Relaxed surfaces of AlTi3Cd2 (P4mm)

Miller indices refer to the conventional cell with roughly a = 2.9 Å, c = 13.0 Å. A slab's termination, or an adsorbate's site, needn't be the most stable one. Unless it was free, the lattice is the bulk crystal's, which may come from another functional.

A (001) slab (2 Al, 4 Cd and 6 Ti atoms), relaxed in RPBE with the first 6 atoms held:
12
Lattice="2.9235 0 0 0 2.9235 0 0 0 38.8287" pbc="T T F"
Cd 1.462 1.462 6.131
Ti 0 0 8.465
Ti 1.462 1.462 10.426
Cd 0 0 12.819
Ti 1.462 1.462 15.13
Al 0 0 17.008
Cd 1.462 1.462 19.326
Ti 0 0 21.68
Ti 1.462 1.462 23.654
Cd 0 0 26.069
Ti 1.462 1.462 28.436
Al 0 0 30.198

A (001) slab with H added as an adsorbate (10 Al, 20 Cd, 1 H and 30 Ti atoms), relaxed in RPBE with the first 30 atoms held:
61
Lattice="2.9235 5.8469 0 -5.8469 2.9235 0 0 0 38.8287" pbc="T T F"
Cd -1.462 1.462 6.131
Cd -4.385 4.385 6.131
Cd -1.462 4.385 6.131
Cd 1.462 4.385 6.131
Cd -1.462 7.309 6.131
Ti 0 0 8.465
Ti -2.923 2.923 8.465
Ti 0 2.923 8.465
Ti -2.923 5.847 8.465
Ti 0 5.847 8.465
Ti -1.462 1.462 10.426
Ti -4.385 4.385 10.426
Ti -1.462 4.385 10.426
Ti 1.462 4.385 10.426
Ti -1.462 7.309 10.426
Cd 0 0 12.819
Cd -2.923 2.923 12.819
Cd 0 2.923 12.819
Cd -2.923 5.847 12.819
Cd 0 5.847 12.819
Ti -1.462 1.462 15.13
Ti -4.385 4.385 15.13
Ti -1.462 4.385 15.13
Ti 1.462 4.385 15.13
Ti -1.462 7.309 15.13
Al 0 0 17.008
Al -2.923 2.923 17.008
Al 0 2.923 17.008
Al -2.923 5.847 17.008
Al 0 5.847 17.008
Cd -1.462 1.462 19.32
Cd -4.385 4.385 19.32
Cd -1.462 4.385 19.321
Cd 1.462 4.385 19.32
Cd -1.462 7.309 19.32
Ti 0 0 21.678
Ti -2.924 2.923 21.678
Ti 0 2.923 21.678
Ti -2.923 5.847 21.678
Ti 0 5.847 21.678
Ti -1.462 1.462 23.645
Ti -4.385 4.385 23.645
Ti -1.462 4.385 23.644
Ti 1.461 4.385 23.645
Ti -1.462 7.308 23.645
Cd 0 0 26.067
Cd -2.925 2.922 26.065
Cd 0.001 2.922 26.065
Cd -2.925 5.849 26.065
Cd 0.002 5.848 26.065
Ti -1.462 4.385 28.401
Ti -1.437 1.443 28.453
Ti -4.404 4.361 28.453
Ti 1.48 4.409 28.453
Ti -1.486 7.327 28.453
Al -2.9 2.914 30.172
Al 0.01 2.947 30.172
Al -2.933 5.823 30.172
Al -0.024 5.856 30.172
Al 0 0 30.443
H 0 0 32.063

A (001) slab with H added as an adsorbate (10 Al, 20 Cd, 1 H and 30 Ti atoms), relaxed in RPBE with the first 30 atoms held:
61
Lattice="2.9235 5.8469 0 -5.8469 2.9235 0 0 0 38.8287" pbc="T T F"
Cd -1.462 1.462 6.131
Cd -4.385 4.385 6.131
Cd -1.462 4.385 6.131
Cd 1.462 4.385 6.131
Cd -1.462 7.309 6.131
Ti 0 0 8.465
Ti -2.923 2.923 8.465
Ti 0 2.923 8.465
Ti -2.923 5.847 8.465
Ti 0 5.847 8.465
Ti -1.462 1.462 10.426
Ti -4.385 4.385 10.426
Ti -1.462 4.385 10.426
Ti 1.462 4.385 10.426
Ti -1.462 7.309 10.426
Cd 0 0 12.819
Cd -2.923 2.923 12.819
Cd 0 2.923 12.819
Cd -2.923 5.847 12.819
Cd 0 5.847 12.819
Ti -1.462 1.462 15.13
Ti -4.385 4.385 15.13
Ti -1.462 4.385 15.13
Ti 1.462 4.385 15.13
Ti -1.462 7.309 15.13
Al 0 0 17.008
Al -2.923 2.923 17.008
Al 0 2.923 17.008
Al -2.923 5.847 17.008
Al 0 5.847 17.008
Cd -1.462 1.462 19.329
Cd -4.385 4.385 19.33
Cd -1.462 4.385 19.326
Cd 1.462 4.385 19.33
Cd -1.462 7.309 19.329
Ti 0 0 21.686
Ti -2.922 2.924 21.684
Ti 0 2.923 21.686
Ti -2.923 5.847 21.686
Ti -0.001 5.846 21.684
Ti -1.465 1.463 23.649
Ti -1.462 4.385 23.649
Ti -1.458 7.307 23.649
Ti -4.384 4.384 23.66
Ti 1.461 4.386 23.66
Cd 0 0 26.05
Cd -2.916 2.916 26.069
Cd -0.01 2.926 26.061
Cd -2.913 5.845 26.061
Cd -0.007 5.854 26.069
Ti -4.376 4.364 28.347
Ti 1.453 4.406 28.347
Ti -1.448 1.504 28.465
Ti -1.462 4.385 28.528
Ti -1.475 7.266 28.465
Al 0 0 30.151
Al -2.97 2.92 30.206
Al 0.047 5.85 30.206
Al 0.126 2.925 30.279
Al -3.049 5.846 30.279
H 1.462 2.923 31.576

A (001) slab with N added as an adsorbate (10 Al, 20 Cd, 1 N and 30 Ti atoms), relaxed in RPBE with the first 30 atoms held:
61
Lattice="2.9235 5.8469 0 -5.8469 2.9235 0 0 0 38.8287" pbc="T T F"
Cd -1.462 1.462 6.131
Cd -4.385 4.385 6.131
Cd -1.462 4.385 6.131
Cd 1.462 4.385 6.131
Cd -1.462 7.309 6.131
Ti 0 0 8.465
Ti -2.923 2.923 8.465
Ti 0 2.923 8.465
Ti -2.923 5.847 8.465
Ti 0 5.847 8.465
Ti -1.462 1.462 10.426
Ti -4.385 4.385 10.426
Ti -1.462 4.385 10.426
Ti 1.462 4.385 10.426
Ti -1.462 7.309 10.426
Cd 0 0 12.819
Cd -2.923 2.923 12.819
Cd 0 2.923 12.819
Cd -2.923 5.847 12.819
Cd 0 5.847 12.819
Ti -1.462 1.462 15.13
Ti -4.385 4.385 15.13
Ti -1.462 4.385 15.13
Ti 1.462 4.385 15.13
Ti -1.462 7.309 15.13
Al 0 0 17.008
Al -2.923 2.923 17.008
Al 0 2.923 17.008
Al -2.923 5.847 17.008
Al 0 5.847 17.008
Cd -1.457 1.464 19.329
Cd -4.38 4.387 19.326
Cd -1.457 4.387 19.326
Cd 1.466 4.387 19.326
Cd -1.457 7.311 19.326
Ti -5.838 2.926 21.688
Ti -2.917 2.927 21.688
Ti 0.008 2.927 21.688
Ti 0.007 5.849 21.688
Ti -2.916 5.85 21.685
Ti 1.472 4.388 23.65
Ti -1.453 1.465 23.664
Ti -4.375 4.39 23.65
Ti -1.454 4.39 23.65
Ti -1.454 7.311 23.65
Cd -5.83 2.924 26.071
Cd -2.917 2.933 26.072
Cd 0.016 2.934 26.071
Cd 0.007 5.847 26.071
Cd -2.911 5.852 26.08
Ti -1.447 1.467 28.31
Ti 1.448 4.333 28.468
Ti -4.312 4.363 28.468
Ti -1.418 4.449 28.469
Ti -1.504 7.344 28.47
Al -0.09 0.087 30.24
Al -2.801 2.849 30.238
Al -0.066 2.823 30.239
Al 0.095 5.96 30.239
Al -2.909 5.854 30.274
N -1.447 1.467 30.842

A (001) slab with N added as an adsorbate (10 Al, 20 Cd, 1 N and 30 Ti atoms), relaxed in RPBE with the first 30 atoms held:
61
Lattice="2.9235 5.8469 0 -5.8469 2.9235 0 0 0 38.8287" pbc="T T F"
Cd -1.462 1.462 6.131
Cd -4.385 4.385 6.131
Cd -1.462 4.385 6.131
Cd 1.462 4.385 6.131
Cd -1.462 7.309 6.131
Ti 0 0 8.465
Ti -2.923 2.923 8.465
Ti 0 2.923 8.465
Ti -2.923 5.847 8.465
Ti 0 5.847 8.465
Ti -1.462 1.462 10.426
Ti -4.385 4.385 10.426
Ti -1.462 4.385 10.426
Ti 1.462 4.385 10.426
Ti -1.462 7.309 10.426
Cd 0 0 12.819
Cd -2.923 2.923 12.819
Cd 0 2.923 12.819
Cd -2.923 5.847 12.819
Cd 0 5.847 12.819
Ti -1.462 1.462 15.13
Ti -4.385 4.385 15.13
Ti -1.462 4.385 15.13
Ti 1.462 4.385 15.13
Ti -1.462 7.309 15.13
Al 0 0 17.008
Al -2.923 2.923 17.008
Al 0 2.923 17.008
Al -2.923 5.847 17.008
Al 0 5.847 17.008
Cd -1.462 1.462 19.326
Cd -4.385 4.385 19.326
Cd -1.462 4.385 19.326
Cd 1.462 4.385 19.326
Cd -1.462 7.308 19.326
Ti -2.923 2.923 21.684
Ti 0 2.925 21.683
Ti -2.922 5.847 21.685
Ti -0.001 5.846 21.685
Ti 2.923 5.845 21.683
Ti -1.459 1.461 23.65
Ti -4.388 4.386 23.65
Ti -1.463 4.382 23.657
Ti 1.462 4.385 23.655
Ti -1.461 7.312 23.657
Cd -5.833 2.934 26.07
Cd -2.923 2.923 26.07
Cd -0.014 2.912 26.07
Cd -2.935 5.843 26.057
Cd 0.012 5.851 26.057
Ti 1.462 4.385 28.35
Ti -1.506 4.385 28.369
Ti -1.417 7.308 28.369
Ti -1.353 1.451 28.548
Ti -4.494 4.396 28.548
Al -2.923 2.923 30.156
Al -2.878 5.809 30.181
Al -0.045 5.885 30.181
N 0 1.462 30.273
Al 0.001 3.255 30.289
Al -2.925 8.439 30.289
